Relaxed point defects in CsBa6Zr7O21 (R-3)

Each is one defect in a periodic cell, named by the atoms that it adds and removes. Nearby atoms may have rearranged, and its site needn't be the most stable one. Unless it was free, the lattice is the bulk crystal's, which may come from another functional.

One O vacancy (Ba12Cs2O41Zr14), relaxed in PBEsol:
69
Lattice="-7.8373 -4.5249 4.8398 0 9.0497 4.8398 -7.8373 4.5249 -4.8398" pbc="T T T"
O -3.919 2.262 -2.42
O -6.649 3.274 -2.382
O -9.574 4.173 -2.354
O -7.278 6.185 -2.34
Zr -7.851 4.501 -1.2
O -10.44 0.813 -0.129
O -8.31 2.704 -0.119
O -3.327 3.96 -0.121
Ba -6.736 7.76 -0.093
Cs 0 0 0
O -2.898 1.036 0.016
Ba -5.53 1.994 -0.024
Ba -11.263 3.958 -0.04
O -6.117 4.864 -0.048
O -8.985 5.818 -0.01
O -3.919 6.787 0
O -9.538 8.704 -0.031
O -7.281 10.551 0.029
O -13.277 1.997 0.053
Zr -3.38 -0.625 1.21
Zr -14.556 3.222 1.215
Zr -4.435 5.136 1.16
Zr -10.068 7.105 1.237
Zr -5.633 11.001 1.24
Zr -9.063 1.4 1.308
O -9.394 -0.426 2.221
O -7.215 1.428 2.281
O -11.239 8.438 2.327
Ba -9.013 10.385 2.349
O -3.919 -2.262 2.42
Ba -12.406 0.629 2.444
O -10.204 2.52 2.402
O -4.918 3.501 2.377
Cs -7.837 4.525 2.42
O 0 4.525 2.42
O -2.747 5.456 2.352
Ba -13.45 6.48 2.389
O -5.471 6.53 2.438
Ba -3.268 8.421 2.396
Ba -6.661 -1.335 2.491
O -4.436 0.612 2.513
Ba -2.225 2.57 2.45
O -12.927 3.594 2.487
O -10.757 5.549 2.463
O -8.459 7.622 2.559
O -6.28 9.475 2.618
Zr -6.612 7.65 3.532
Zr -10.042 -1.952 3.599
Zr -5.606 1.944 3.603
Zr -1.118 5.828 3.625
Zr -12.294 9.674 3.63
Zr -11.24 3.913 3.68
O -8.393 -1.501 4.81
O -3.919 2.262 4.84
O -2.397 7.053 4.787
O -12.776 8.014 4.823
O -6.137 0.346 4.871
Ba -8.939 1.29 4.932
O -6.69 3.232 4.85
O -9.557 4.186 4.888
Ba -4.412 5.092 4.88
Ba -10.144 7.055 4.864
O -12.348 5.089 4.961
O -7.365 6.346 4.959
O -5.235 8.237 4.969
Zr -7.824 4.548 6.04
O -8.397 2.865 7.18
O -6.1 4.877 7.194
O -9.025 5.776 7.222
